Relaxed structures from a DFT study of these cases:
- the reaction Hf(OiPr)4 → C12H27HfO4* + H* (by C-H scission; Hf(OiPr)4 = tetraisopropoxohafnium) on bare W(110)
- the reaction Hf(OiPr)4 → Hf(OiPr)3* + OiPr* (Hf(OiPr)4 = tetraisopropoxohafnium) on bare W(110)
- tetraisopropoxohafnium adsorbed on bare W(110)

They can include metastable forms and reference structures, such as a clean host or a free molecule. Learned potentials proposed many of the starting structures, and made any amorphous part.

A slab (W84), relaxed in r2SCAN+rVV10 with the first 42 atoms held:
84
Lattice="12.9382 0 0 -5.9863 11.47 0 0 0 30" pbc="T T F"
W 3.862 0.273 6
W 11.586 0.819 6
W 6.373 1.365 6
W 1.159 1.912 6
W 8.883 2.458 6
W 3.669 3.004 6
W -1.545 3.55 6
W 6.179 4.096 6
W 0.965 4.643 6
W 8.69 5.189 6
W 3.476 5.735 6
W -1.738 6.281 6
W 5.986 6.827 6
W 0.772 7.374 6
W 8.497 7.92 6
W 3.283 8.466 6
W -1.931 9.012 6
W 5.793 9.558 6
W 0.579 10.104 6
W -4.635 10.651 6
W 3.09 11.197 6
W 0 0 8.235
W 7.724 0.546 8.235
W 2.51 1.092 8.235
W 10.235 1.639 8.235
W 5.021 2.185 8.235
W -0.193 2.731 8.235
W 7.531 3.277 8.235
W 2.317 3.823 8.235
W 10.042 4.37 8.235
W 4.828 4.916 8.235
W -0.386 5.462 8.235
W 7.338 6.008 8.235
W 2.124 6.554 8.235
W -3.09 7.101 8.235
W 4.635 7.647 8.235
W -0.579 8.193 8.235
W 7.145 8.739 8.235
W 1.931 9.285 8.235
W -3.283 9.832 8.235
W 4.441 10.378 8.235
W -0.772 10.924 8.235
W 3.862 0.273 10.479
W 11.586 0.819 10.479
W 6.373 1.365 10.479
W 1.159 1.912 10.48
W 8.883 2.458 10.479
W 3.669 3.004 10.479
W -1.545 3.55 10.479
W 6.179 4.096 10.479
W 0.966 4.643 10.479
W 8.69 5.189 10.479
W 3.476 5.735 10.479
W -1.738 6.281 10.479
W 5.986 6.828 10.479
W 0.772 7.373 10.479
W 8.497 7.92 10.479
W 3.283 8.466 10.479
W -1.931 9.012 10.48
W 5.793 9.558 10.479
W 0.579 10.104 10.479
W -4.635 10.651 10.479
W 3.09 11.197 10.479
W 0 0 12.64
W 7.724 0.546 12.64
W 2.51 1.093 12.641
W 10.235 1.638 12.64
W 5.02 2.184 12.641
W -0.194 2.731 12.641
W 7.531 3.277 12.64
W 2.317 3.823 12.641
W 10.041 4.37 12.64
W 4.828 4.916 12.64
W -0.386 5.462 12.641
W 7.338 6.009 12.64
W 2.124 6.554 12.64
W -3.09 7.1 12.641
W 4.635 7.647 12.641
W -0.579 8.193 12.64
W 7.145 8.739 12.641
W 1.931 9.285 12.64
W -3.283 9.831 12.64
W 4.441 10.378 12.641
W -0.772 10.924 12.641

A slab (C12H28HfO4W84), relaxed in r2SCAN+rVV10 with the first 42 atoms held:
129
Lattice="12.9382 0 0 -5.9863 11.47 0 0 0 30" pbc="T T F"
W 3.862 0.273 6
W 11.586 0.819 6
W 6.373 1.366 6
W 1.159 1.912 6
W 8.883 2.458 6
W 3.669 3.004 6
W -1.545 3.55 6
W 6.18 4.096 6
W 0.966 4.643 6
W 8.69 5.189 6
W 3.476 5.735 6
W -1.738 6.281 6
W 5.986 6.827 6
W 0.772 7.374 6
W 8.497 7.92 6
W 3.283 8.466 6
W -1.931 9.012 6
W 5.793 9.558 6
W 0.579 10.104 6
W -4.635 10.651 6
W 3.09 11.197 6
W 0 0 8.235
W 7.724 0.546 8.235
W 2.51 1.092 8.235
W 10.235 1.639 8.235
W 5.021 2.185 8.235
W -0.193 2.731 8.235
W 7.531 3.277 8.235
W 2.317 3.823 8.235
W 10.042 4.37 8.235
W 4.828 4.916 8.235
W -0.386 5.462 8.235
W 7.338 6.008 8.235
W 2.124 6.554 8.235
W -3.09 7.1 8.235
W 4.635 7.647 8.235
W -0.579 8.193 8.235
W 7.145 8.739 8.235
W 1.931 9.285 8.235
W -3.283 9.832 8.235
W 4.442 10.378 8.235
W -0.772 10.924 8.235
W 3.873 0.285 10.482
W 11.584 0.821 10.474
W 6.383 1.382 10.502
W 1.155 1.911 10.474
W 8.872 2.442 10.488
W 3.668 3.002 10.474
W -1.545 3.554 10.476
W 6.174 4.081 10.49
W 0.965 4.644 10.478
W 8.684 5.177 10.478
W 3.477 5.732 10.473
W -1.738 6.284 10.473
W 5.988 6.831 10.473
W 0.771 7.374 10.475
W 8.499 7.92 10.473
W 3.285 8.462 10.474
W -1.932 9.011 10.468
W 5.795 9.559 10.477
W 0.586 10.119 10.483
W -4.633 10.649 10.474
W 3.089 11.197 10.476
W 2.47 1.087 12.623
W 10.261 1.635 12.62
W -0.194 2.737 12.639
W 2.298 3.837 12.622
W 10.071 4.372 12.613
W 4.805 4.931 12.61
W 7.339 6.036 12.618
W 2.121 6.549 12.646
W -3.081 7.104 12.638
W 4.639 7.647 12.634
W -0.581 8.184 12.642
W 7.151 8.749 12.648
W 1.944 9.249 12.621
W -3.289 9.826 12.641
W 4.464 10.37 12.618
W -0.788 10.898 12.598
W 6.949 11.465 12.644
W -0.379 5.474 12.651
W 7.761 0.526 12.763
W 4.978 2.198 12.753
W 7.524 3.281 12.76
H 7.693 5.696 14.816
H 2.109 9.62 14.848
O 7.663 0.16 14.942
H 2.744 1.497 14.882
O 7.638 3.641 14.93
O 4.75 1.94 14.958
Hf 6.715 1.888 15.343
H 4.146 10.888 15.451
C 7.583 4.911 15.603
H 5.43 4.986 15.581
C 2.053 10.42 15.623
C 3.517 1.687 15.66
H 3.034 3.779 15.732
H 9.708 4.911 15.915
H -2.087 11.056 15.862
H 0.027 9.872 16.077
C 3.429 10.581 16.22
C 6.253 5.121 16.291
C 3.105 2.927 16.415
C 3.651 0.439 16.5
C 8.793 5.033 16.501
H 3.768 9.634 16.645
C 0.976 10.011 16.601
H 6.191 6.144 16.67
H 2.128 2.777 16.878
H 2.704 0.222 16.998
H 8.815 6.017 16.975
H 3.418 11.343 17.002
H 6.126 4.429 17.127
H 1.245 9.061 17.068
H 3.837 3.16 17.194
H 4.424 0.565 17.262
O 6.821 1.97 17.271
H 8.766 4.264 17.277
H 0.855 10.765 17.382
H 9.192 2.023 18.423
C 7.052 2.236 18.639
H 7.09 3.329 18.763
H 8.366 0.566 19.001
C 8.39 1.656 19.065
H 4.955 2.129 19.16
H 5.84 0.609 19.368
C 5.905 1.694 19.474
H 8.618 1.934 20.096
H 6.058 1.927 20.529

A slab (C12H28HfO4W84), relaxed in r2SCAN+rVV10 with the first 42 atoms held:
129
Lattice="12.9382 0 0 -5.9863 11.47 0 0 0 30" pbc="T T F"
W 3.862 0.273 6
W 11.586 0.819 6
W 6.373 1.366 6
W 1.159 1.912 6
W 8.883 2.458 6
W 3.669 3.004 6
W -1.545 3.55 6
W 6.18 4.096 6
W 0.966 4.643 6
W 8.69 5.189 6
W 3.476 5.735 6
W -1.738 6.281 6
W 5.986 6.827 6
W 0.772 7.374 6
W 8.497 7.92 6
W 3.283 8.466 6
W -1.931 9.012 6
W 5.793 9.558 6
W 0.579 10.104 6
W -4.635 10.651 6
W 3.09 11.197 6
W 0 0 8.235
W 7.724 0.546 8.235
W 2.51 1.092 8.235
W 10.235 1.639 8.235
W 5.021 2.185 8.235
W -0.193 2.731 8.235
W 7.531 3.277 8.235
W 2.317 3.823 8.235
W 10.042 4.37 8.235
W 4.828 4.916 8.235
W -0.386 5.462 8.235
W 7.338 6.008 8.235
W 2.124 6.554 8.235
W -3.09 7.1 8.235
W 4.635 7.647 8.235
W -0.579 8.193 8.235
W 7.145 8.739 8.235
W 1.931 9.285 8.235
W -3.283 9.832 8.235
W 4.442 10.378 8.235
W -0.772 10.924 8.235
W 3.883 0.262 10.44
W 11.599 0.835 10.492
W 6.378 1.364 10.475
W 1.148 1.913 10.494
W 8.878 2.458 10.475
W 3.669 2.998 10.475
W -1.551 3.556 10.463
W 6.176 4.096 10.478
W 0.956 4.626 10.487
W 8.686 5.191 10.477
W 3.463 5.716 10.487
W -1.742 6.289 10.473
W 5.983 6.828 10.476
W 0.778 7.371 10.473
W 8.493 7.924 10.477
W 3.288 8.464 10.472
W -1.929 9.01 10.473
W 5.806 9.581 10.496
W 0.591 10.098 10.477
W -4.628 10.653 10.47
W 3.096 11.192 10.475
W 7.723 0.543 12.642
W 2.574 1.05 12.595
W 10.196 1.644 12.603
W 5.042 2.172 12.631
W 7.519 3.282 12.645
W 10.01 4.392 12.609
W 4.837 4.914 12.647
W -0.403 5.503 12.603
W 7.327 6.011 12.646
W 2.116 6.562 12.629
W -3.099 7.11 12.638
W 4.633 7.637 12.625
W -0.578 8.198 12.643
W 7.155 8.732 12.641
W 1.93 9.283 12.635
W -3.268 9.823 12.629
W 4.433 10.375 12.645
W -0.773 10.925 12.626
W -0.255 2.781 12.751
W 2.342 3.801 12.787
W -5.957 11.464 12.827
O -0.288 2.864 14.825
H 4.241 4.623 14.843
O 0.043 0.118 14.91
O 2.416 3.668 14.935
H 4.85 9.808 15.033
Hf 1.46 1.746 15.08
H -1.791 4.216 15.099
H 7.038 8.742 15.062
H 2.412 6.234 15.471
H 10.28 1.969 15.599
C 3.477 4.361 15.617
C -1.196 3.535 15.728
H -4.478 9.567 15.751
C 7.394 9.385 15.887
H -2.152 10.442 15.93
C 5.109 10.409 15.922
H 4.524 11.325 15.916
C 6.6 10.674 15.955
H 4.548 2.566 16.128
H 0.213 5.089 16.179
C 2.969 5.653 16.215
C 10.824 2.524 16.369
C 4.176 3.47 16.615
H 3.811 6.261 16.552
H 4.807 0.227 16.696
O 2.22 0.958 16.665
C -0.396 4.357 16.711
H 7.245 8.799 16.799
H 4.815 9.807 16.786
C -1.913 10.91 16.887
H 6.852 11.19 16.89
H 11.386 1.818 16.988
H 10.087 3.032 16.996
H 5.027 4.003 17.046
H 2.314 5.455 17.065
H 0.263 3.719 17.312
H 3.494 3.18 17.416
H -1.068 4.885 17.389
C 2.829 0.024 17.534
H -1.456 10.161 17.537
H -3.88 10.682 17.703
H 3.907 1.432 18.771
C 3.127 0.676 18.875
H 2.23 1.151 19.276
H -2.514 11.398 19.591

A slab (C12H28HfO4W84), relaxed in r2SCAN+rVV10 with the first 42 atoms held:
129
Lattice="12.9382 0 0 -5.9863 11.47 0 0 0 30" pbc="T T F"
W 3.862 0.273 6
W 11.586 0.819 6
W 6.373 1.366 6
W 1.159 1.912 6
W 8.883 2.458 6
W 3.669 3.004 6
W -1.545 3.55 6
W 6.18 4.096 6
W 0.966 4.643 6
W 8.69 5.189 6
W 3.476 5.735 6
W -1.738 6.281 6
W 5.986 6.827 6
W 0.772 7.374 6
W 8.497 7.92 6
W 3.283 8.466 6
W -1.931 9.012 6
W 5.793 9.558 6
W 0.579 10.104 6
W -4.635 10.651 6
W 3.09 11.197 6
W 0 0 8.235
W 7.724 0.546 8.235
W 2.51 1.092 8.235
W 10.235 1.639 8.235
W 5.021 2.185 8.235
W -0.193 2.731 8.235
W 7.531 3.277 8.235
W 2.317 3.823 8.235
W 10.042 4.37 8.235
W 4.828 4.916 8.235
W -0.386 5.462 8.235
W 7.338 6.008 8.235
W 2.124 6.554 8.235
W -3.09 7.1 8.235
W 4.635 7.647 8.235
W -0.579 8.193 8.235
W 7.145 8.739 8.235
W 1.931 9.285 8.235
W -3.283 9.832 8.235
W 4.442 10.378 8.235
W -0.772 10.924 8.235
W 3.869 0.292 10.486
W 11.589 0.817 10.471
W 6.371 1.362 10.472
W 1.173 1.926 10.487
W 8.88 2.456 10.469
W 3.679 3.017 10.5
W -1.552 3.551 10.468
W 6.166 4.083 10.493
W 0.964 4.64 10.473
W 8.686 5.194 10.473
W 3.469 5.716 10.491
W -1.741 6.284 10.475
W 5.98 6.815 10.486
W 0.773 7.371 10.47
W 8.496 7.923 10.476
W 3.29 8.464 10.474
W -1.934 9.014 10.47
W 5.797 9.561 10.476
W 0.583 10.099 10.469
W -4.632 10.655 10.472
W 3.093 11.195 10.477
W 0.007 0.007 12.641
W 7.75 0.526 12.616
W 2.521 1.111 12.645
W 10.238 1.632 12.64
W -0.238 2.715 12.612
W 7.571 3.271 12.596
W 10.037 4.373 12.63
W -0.414 5.475 12.614
W 7.356 6.02 12.645
W 2.106 6.589 12.601
W -3.087 7.112 12.642
W 4.633 7.669 12.634
W -0.585 8.191 12.639
W 7.151 8.756 12.63
W 1.938 9.282 12.634
W -3.282 9.84 12.639
W 4.451 10.382 12.647
W -0.764 10.878 12.613
W 5.082 2.125 12.771
W 2.24 3.851 12.774
W 4.836 4.933 12.762
O 5.416 2.028 14.9
O 1.981 4.109 14.883
H 0.094 4.899 14.914
H 7.213 6.529 14.936
H 7.047 0.792 14.957
O 4.867 4.951 14.97
H 5.063 7.721 15.139
Hf 3.817 3.263 15.25
H -0.965 10.892 15.321
H -0.061 2.507 15.458
C 0.814 4.47 15.641
H 7.423 4.885 15.63
C 6.27 1.154 15.66
C 6.973 5.864 15.79
C 5.479 5.777 15.994
C 4.814 7.134 16.038
H 1.533 6.437 16.1
H 3.731 7.049 16.11
C 0.187 3.233 16.24
C -0.509 11.439 16.156
H 7.583 2.727 16.311
C 1.177 5.552 16.632
C 6.954 1.95 16.75
H 7.449 6.336 16.653
H 0.142 10.744 16.689
H 4.675 0.294 16.822
H -0.738 3.493 16.758
H 0.87 2.751 16.943
H 5.284 5.251 16.937
H 5.186 7.707 16.89
O 3.571 3.005 17.152
H 0.297 5.836 17.212
H 7.591 1.295 17.346
H 1.954 5.207 17.318
H 6.214 2.413 17.407
H 2.833 0.834 18.465
C 3.245 2.951 18.524
H 2.187 3.232 18.628
H 3.924 4.969 18.905
H 4.473 1.242 18.999
C 3.424 1.539 19.052
H 5.148 3.719 19.192
C 4.087 3.96 19.289
H 3.101 1.477 20.093
H 3.828 3.952 20.349

A slab (C12H28HfO4W84), relaxed in r2SCAN+rVV10 with the first 42 atoms held:
129
Lattice="12.9382 0 0 -5.9863 11.47 0 0 0 30" pbc="T T F"
W 3.862 0.273 6
W 11.586 0.819 6
W 6.373 1.366 6
W 1.159 1.912 6
W 8.883 2.458 6
W 3.669 3.004 6
W -1.545 3.55 6
W 6.18 4.096 6
W 0.966 4.643 6
W 8.69 5.189 6
W 3.476 5.735 6
W -1.738 6.281 6
W 5.986 6.827 6
W 0.772 7.374 6
W 8.497 7.92 6
W 3.283 8.466 6
W -1.931 9.012 6
W 5.793 9.558 6
W 0.579 10.104 6
W -4.635 10.651 6
W 3.09 11.197 6
W 0 0 8.235
W 7.724 0.546 8.235
W 2.51 1.092 8.235
W 10.235 1.639 8.235
W 5.021 2.185 8.235
W -0.193 2.731 8.235
W 7.531 3.277 8.235
W 2.317 3.823 8.235
W 10.042 4.37 8.235
W 4.828 4.916 8.235
W -0.386 5.462 8.235
W 7.338 6.008 8.235
W 2.124 6.554 8.235
W -3.09 7.1 8.235
W 4.635 7.647 8.235
W -0.579 8.193 8.235
W 7.145 8.739 8.235
W 1.931 9.285 8.235
W -3.283 9.832 8.235
W 4.442 10.378 8.235
W -0.772 10.924 8.235
W 3.86 0.272 10.474
W 11.588 0.819 10.475
W 6.37 1.362 10.471
W 1.158 1.91 10.474
W 8.881 2.461 10.472
W 3.674 3.016 10.479
W -1.544 3.55 10.478
W 6.185 4.113 10.491
W 0.966 4.639 10.476
W 8.691 5.191 10.474
W 3.487 5.751 10.489
W -1.734 6.282 10.473
W 5.976 6.811 10.501
W 0.775 7.372 10.473
W 8.486 7.908 10.483
W 3.285 8.466 10.476
W -1.933 9.014 10.474
W 5.787 9.544 10.483
W 0.578 10.103 10.476
W -4.635 10.652 10.468
W 3.088 11.2 10.473
W -0.001 0.007 12.643
W 7.722 0.543 12.631
W 2.501 1.09 12.637
W 10.239 1.643 12.645
W 5.02 2.157 12.618
W 7.553 3.258 12.609
W 2.287 3.82 12.616
W 10.061 4.355 12.62
W -0.385 5.458 12.638
W 2.099 6.559 12.62
W -3.05 7.109 12.623
W -0.576 8.197 12.644
W 7.159 8.765 12.6
W 1.91 9.291 12.617
W -3.277 9.839 12.641
W 4.43 10.414 12.622
W -0.777 10.911 12.648
W -0.201 2.722 12.651
W 4.834 4.909 12.757
W 7.384 5.996 12.753
W 4.601 7.665 12.766
H 4.669 2.499 14.82
H 4.233 10.021 14.85
O 4.732 4.555 14.943
H -3.329 6.766 14.865
O 4.686 8.016 14.943
O 7.625 6.23 14.961
Hf 5.66 6.302 15.351
H 2.204 8.766 15.427
H 6.98 3.214 15.452
C 4.83 3.278 15.603
H 9.415 4.413 15.589
C 8.864 6.492 15.646
C 4.297 9.221 15.625
H 2.73 3.26 16.049
H 8.404 8.559 15.991
H 6.316 9.786 16.084
C 6.2 3.077 16.209
C 2.918 9.043 16.21
C 9.35 5.23 16.315
H 6.294 2.057 16.588
C 3.681 3.153 16.577
C 8.714 7.682 16.564
C 5.365 9.646 16.606
H -2.595 5.389 16.74
H 2.578 9.972 16.671
H 6.369 3.773 17.033
H -3.265 7.91 17.033
H 2.92 8.249 16.96
H 3.703 2.176 17.063
H 8.664 4.933 17.113
H 5.087 10.6 17.058
H 3.753 3.932 17.341
O 5.624 6.32 17.285
H 7.98 7.478 17.348
H 5.49 8.906 17.398
C 5.635 6.45 18.692
H 3.844 7.659 18.797
H 7.229 5.007 18.945
H 3.56 5.915 18.913
H 6.275 7.312 18.938
H 5.599 4.34 19.149
C 4.232 6.726 19.204
C 6.232 5.21 19.337
H 4.231 6.801 20.293
H 6.311 5.349 20.417

A slab (C12H28HfO4W84), relaxed in r2SCAN+rVV10 with the first 42 atoms held:
129
Lattice="12.9382 0 0 -5.9863 11.47 0 0 0 30" pbc="T T F"
W 3.862 0.273 6
W 11.586 0.819 6
W 6.373 1.366 6
W 1.159 1.912 6
W 8.883 2.458 6
W 3.669 3.004 6
W -1.545 3.55 6
W 6.18 4.096 6
W 0.966 4.643 6
W 8.69 5.189 6
W 3.476 5.735 6
W -1.738 6.281 6
W 5.986 6.827 6
W 0.772 7.374 6
W 8.497 7.92 6
W 3.283 8.466 6
W -1.931 9.012 6
W 5.793 9.558 6
W 0.579 10.104 6
W -4.635 10.651 6
W 3.09 11.197 6
W 0 0 8.235
W 7.724 0.546 8.235
W 2.51 1.092 8.235
W 10.235 1.639 8.235
W 5.021 2.185 8.235
W -0.193 2.731 8.235
W 7.531 3.277 8.235
W 2.317 3.823 8.235
W 10.042 4.37 8.235
W 4.828 4.916 8.235
W -0.386 5.462 8.235
W 7.338 6.008 8.235
W 2.124 6.554 8.235
W -3.09 7.1 8.235
W 4.635 7.647 8.235
W -0.579 8.193 8.235
W 7.145 8.739 8.235
W 1.931 9.285 8.235
W -3.283 9.832 8.235
W 4.442 10.378 8.235
W -0.772 10.924 8.235
W 3.859 0.272 10.482
W 11.6 0.83 10.485
W 6.369 1.368 10.472
W 1.17 1.926 10.505
W 8.88 2.457 10.472
W 3.657 2.987 10.49
W -1.544 3.548 10.474
W 6.179 4.1 10.474
W 0.96 4.627 10.489
W 8.688 5.188 10.476
W 3.47 5.726 10.475
W -1.737 6.276 10.47
W 5.986 6.828 10.47
W 0.772 7.379 10.472
W 8.495 7.92 10.471
W 3.284 8.468 10.474
W -1.931 9.011 10.474
W 5.792 9.557 10.468
W 0.58 10.107 10.476
W -4.626 10.667 10.49
W 3.092 11.197 10.473
W 7.725 0.543 12.639
W 10.196 1.631 12.624
W 5.051 2.188 12.614
W 7.532 3.282 12.638
W 10.023 4.379 12.622
W 4.859 4.924 12.613
W -0.412 5.481 12.608
W 7.345 6.016 12.649
W 2.124 6.587 12.618
W -3.093 7.086 12.632
W 4.64 7.65 12.638
W -0.573 8.192 12.627
W 7.134 8.729 12.629
W 1.938 9.298 12.646
W -3.274 9.793 12.634
W 4.437 10.371 12.639
W -0.753 10.92 12.624
W 6.941 11.45 12.605
W 2.316 3.839 12.742
W 2.557 1.062 12.794
W -0.238 2.745 12.757
H 2.442 6.279 14.799
H 10.471 1.951 14.891
O 2.452 4.219 14.94
H -2.883 9.528 14.883
O 2.552 0.829 15.006
O -0.492 2.523 14.951
H -0.909 11.033 15.154
Hf 1.48 2.5 15.323
C 2.389 5.497 15.595
H -4.461 9.953 15.636
C 11.239 2.191 15.66
H 10.627 4.248 15.738
H 0.235 5.525 15.654
H 4.523 5.556 15.825
C -3.379 9.989 15.761
H 11.787 0.124 15.864
C 4.613 0.024 16.037
C -2.881 11.394 15.994
H 4.946 1.063 16.087
C 1.082 5.67 16.335
C 10.763 3.405 16.421
C 3.627 5.663 16.444
C 11.456 0.952 16.499
H -3.096 9.341 16.595
H 1.011 6.685 16.73
H 2.704 0.278 16.95
H 9.807 3.198 16.906
H 3.643 6.654 16.903
H -0.993 10.955 16.909
H 10.518 0.655 16.973
H -1.443 3.687 17.182
H 3.648 4.904 17.229
H 1.007 4.964 17.166
H 12.2 1.136 17.278
O 1.536 2.411 17.258
H 3.792 1.72 18.447
C 1.674 2.125 18.634
H 1.399 1.069 18.783
H 3.403 3.368 18.961
C 3.119 2.318 19.063
H -0.306 2.849 19.117
H 0.985 4.044 19.334
C 0.724 2.989 19.446
H 3.254 2.027 20.106
H 0.785 2.732 20.505

A slab (C12H28HfO4W84), relaxed in r2SCAN+rVV10 with the first 42 atoms held:
129
Lattice="12.9382 0 0 -5.9863 11.47 0 0 0 30" pbc="T T F"
W 3.862 0.273 6
W 11.586 0.819 6
W 6.373 1.366 6
W 1.159 1.912 6
W 8.883 2.458 6
W 3.669 3.004 6
W -1.545 3.55 6
W 6.18 4.096 6
W 0.966 4.643 6
W 8.69 5.189 6
W 3.476 5.735 6
W -1.738 6.281 6
W 5.986 6.827 6
W 0.772 7.374 6
W 8.497 7.92 6
W 3.283 8.466 6
W -1.931 9.012 6
W 5.793 9.558 6
W 0.579 10.104 6
W -4.635 10.651 6
W 3.09 11.197 6
W 0 0 8.235
W 7.724 0.546 8.235
W 2.51 1.092 8.235
W 10.235 1.639 8.235
W 5.021 2.185 8.235
W -0.193 2.731 8.235
W 7.531 3.277 8.235
W 2.317 3.823 8.235
W 10.042 4.37 8.235
W 4.828 4.916 8.235
W -0.386 5.462 8.235
W 7.338 6.008 8.235
W 2.124 6.554 8.235
W -3.09 7.1 8.235
W 4.635 7.647 8.235
W -0.579 8.193 8.235
W 7.145 8.739 8.235
W 1.931 9.285 8.235
W -3.283 9.832 8.235
W 4.442 10.378 8.235
W -0.772 10.924 8.235
W 5.969 6.836 10.441
W 3.863 0.27 10.474
W 11.59 0.813 10.473
W 6.386 1.387 10.495
W 1.162 1.911 10.475
W 8.89 2.474 10.492
W 3.675 3.003 10.475
W -1.538 3.549 10.463
W 6.179 4.103 10.472
W 0.974 4.644 10.472
W 8.697 5.182 10.498
W 3.474 5.735 10.473
W -1.748 6.268 10.488
W 0.767 7.379 10.473
W 8.493 7.919 10.478
W 3.272 8.471 10.476
W -1.945 8.992 10.493
W 5.79 9.56 10.474
W 0.574 10.108 10.472
W -4.635 10.648 10.476
W 3.082 11.199 10.475
W 7.725 0.534 12.645
W 2.517 1.093 12.636
W 10.248 1.6 12.602
W 5.008 2.19 12.638
W -0.162 2.719 12.604
W 2.329 3.824 12.638
W 4.815 4.922 12.631
W -0.344 5.476 12.604
W 7.283 6.035 12.6
W 2.126 6.558 12.644
W 4.636 7.642 12.621
W -0.564 8.193 12.633
W 7.124 8.746 12.627
W 1.929 9.282 12.638
W 4.438 10.372 12.64
W -0.774 10.922 12.62
W -5.98 11.462 12.634
W 10.117 4.329 12.742
W -3.29 9.837 12.66
W 7.511 3.292 12.839
W -3.113 7.113 12.822
O 10.262 4.282 14.822
H -2.828 9.893 14.799
H -0.876 3.326 14.896
O 7.632 3.355 14.932
O -3.224 7.057 14.944
H 6.877 0.693 15.094
H 5.007 2.307 15.15
Hf 8.434 5.353 15.051
H 10.298 1.686 15.392
C -1.681 3.599 15.606
H -4.353 9.338 15.61
H -1.587 8.036 15.683
C -3.266 9.38 15.684
H 6.217 8.261 15.799
H 5.227 3.92 15.861
C -2.671 8 15.88
H 8.386 0.985 15.995
C 7.315 1.168 15.986
C 6.974 2.644 16.005
C 5.477 2.866 15.976
C 10.681 2.335 16.189
H -0.779 5.468 16.185
H 5.197 6.07 16.299
O 7.224 5.907 16.447
H -2.993 10.04 16.511
C -1.077 4.52 16.639
H 11.452 1.78 16.726
C 6.026 7.959 16.833
H 6.867 0.671 16.851
H 5.022 2.489 16.896
H 9.862 2.563 16.878
H 7.371 3.094 16.926
C 6.011 6.444 16.937
H -0.188 4.051 17.065
H 5.06 8.374 17.131
C -2.932 7.533 17.301
H -1.779 4.709 17.455
H -2.578 6.515 17.451
H 8.94 7.564 17.523
H 6.799 8.386 17.477
H -2.405 8.179 18.005
H 5.786 4.869 18.396
C 5.791 5.96 18.359
H 4.838 6.324 18.749
H 6.593 6.323 19.007

A slab (C12H28HfO4W84), relaxed in r2SCAN+rVV10 with the first 42 atoms held:
129
Lattice="12.9382 0 0 -5.9863 11.47 0 0 0 30" pbc="T T F"
W 3.862 0.273 6
W 11.586 0.819 6
W 6.373 1.366 6
W 1.159 1.912 6
W 8.883 2.458 6
W 3.669 3.004 6
W -1.545 3.55 6
W 6.18 4.096 6
W 0.966 4.643 6
W 8.69 5.189 6
W 3.476 5.735 6
W -1.738 6.281 6
W 5.986 6.827 6
W 0.772 7.374 6
W 8.497 7.92 6
W 3.283 8.466 6
W -1.931 9.012 6
W 5.793 9.558 6
W 0.579 10.104 6
W -4.635 10.651 6
W 3.09 11.197 6
W 0 0 8.235
W 7.724 0.546 8.235
W 2.51 1.092 8.235
W 10.235 1.639 8.235
W 5.021 2.185 8.235
W -0.193 2.731 8.235
W 7.531 3.277 8.235
W 2.317 3.823 8.235
W 10.042 4.37 8.235
W 4.828 4.916 8.235
W -0.386 5.462 8.235
W 7.338 6.008 8.235
W 2.124 6.554 8.235
W -3.09 7.1 8.235
W 4.635 7.647 8.235
W -0.579 8.193 8.235
W 7.145 8.739 8.235
W 1.931 9.285 8.235
W -3.283 9.832 8.235
W 4.442 10.378 8.235
W -0.772 10.924 8.235
W 3.865 0.265 10.476
W 11.588 0.816 10.473
W 6.384 1.385 10.493
W 1.163 1.912 10.465
W 8.891 2.47 10.491
W 3.674 3.006 10.473
W -1.537 3.547 10.463
W 6.177 4.1 10.468
W 0.974 4.645 10.469
W 8.695 5.173 10.484
W 3.473 5.736 10.474
W -1.747 6.262 10.483
W 5.972 6.85 10.451
W 0.769 7.373 10.47
W 8.496 7.924 10.502
W 3.272 8.473 10.474
W -1.936 8.992 10.489
W 5.786 9.557 10.473
W 0.574 10.11 10.474
W -4.639 10.639 10.485
W 3.082 11.199 10.474
W -0.003 0.017 12.609
W 7.724 0.529 12.645
W 2.5 1.099 12.624
W 10.252 1.608 12.602
W 4.998 2.18 12.641
W -0.16 2.725 12.605
W 2.327 3.834 12.639
W 4.805 4.923 12.632
W -0.348 5.462 12.606
W 7.257 6.021 12.59
W 2.121 6.56 12.641
W 4.654 7.649 12.627
W -0.577 8.171 12.642
W 1.935 9.284 12.626
W 4.448 10.372 12.636
W -0.79 10.923 12.635
W 7.156 8.726 12.734
W -3.345 9.849 12.736
W 7.499 3.275 12.815
W 10.099 4.333 12.757
W -3.119 7.048 12.755
H -1.569 9.58 13.728
C -4.331 9.28 14.68
O 10.156 4.341 14.83
H 7.541 8.907 14.816
O 7.583 3.309 14.895
O -3.386 7.05 14.907
H 7.118 0.558 15.012
H 5.104 1.931 15.036
Hf 8.328 5.319 15.073
H -0.828 3.851 15.155
H -4.38 10.255 15.18
C -3.46 8.342 15.526
H -2.438 8.741 15.529
H 10.711 1.883 15.65
H 5.11 3.571 15.744
C -1.739 3.975 15.761
C 7.522 1.09 15.893
H 8.609 1.058 15.864
C 6.993 2.508 15.937
C 5.48 2.554 15.869
H 4.822 6.4 16.022
H -1.296 6.032 16.224
C 10.844 2.659 16.411
C -1.528 5.103 16.748
O 7.267 5.598 16.657
H 7.172 0.525 16.761
H 5.045 2.122 16.775
H 7.315 2.981 16.875
H 5.602 7.693 16.939
H 9.922 2.75 16.993
C 5.161 6.695 17.018
H 7.953 7.946 17.003
C -3.94 8.246 16.961
H 11.647 2.34 17.079
H -0.701 4.859 17.417
H -2.424 5.256 17.36
H -3.837 9.223 17.436
H -3.348 7.525 17.53
H 5.704 4.715 17.616
C 6.18 5.704 17.553
H 4.294 6.753 17.679
C 6.689 6.071 18.938
H 7.136 7.067 18.936
H 7.444 5.355 19.267
H 5.869 6.066 19.658
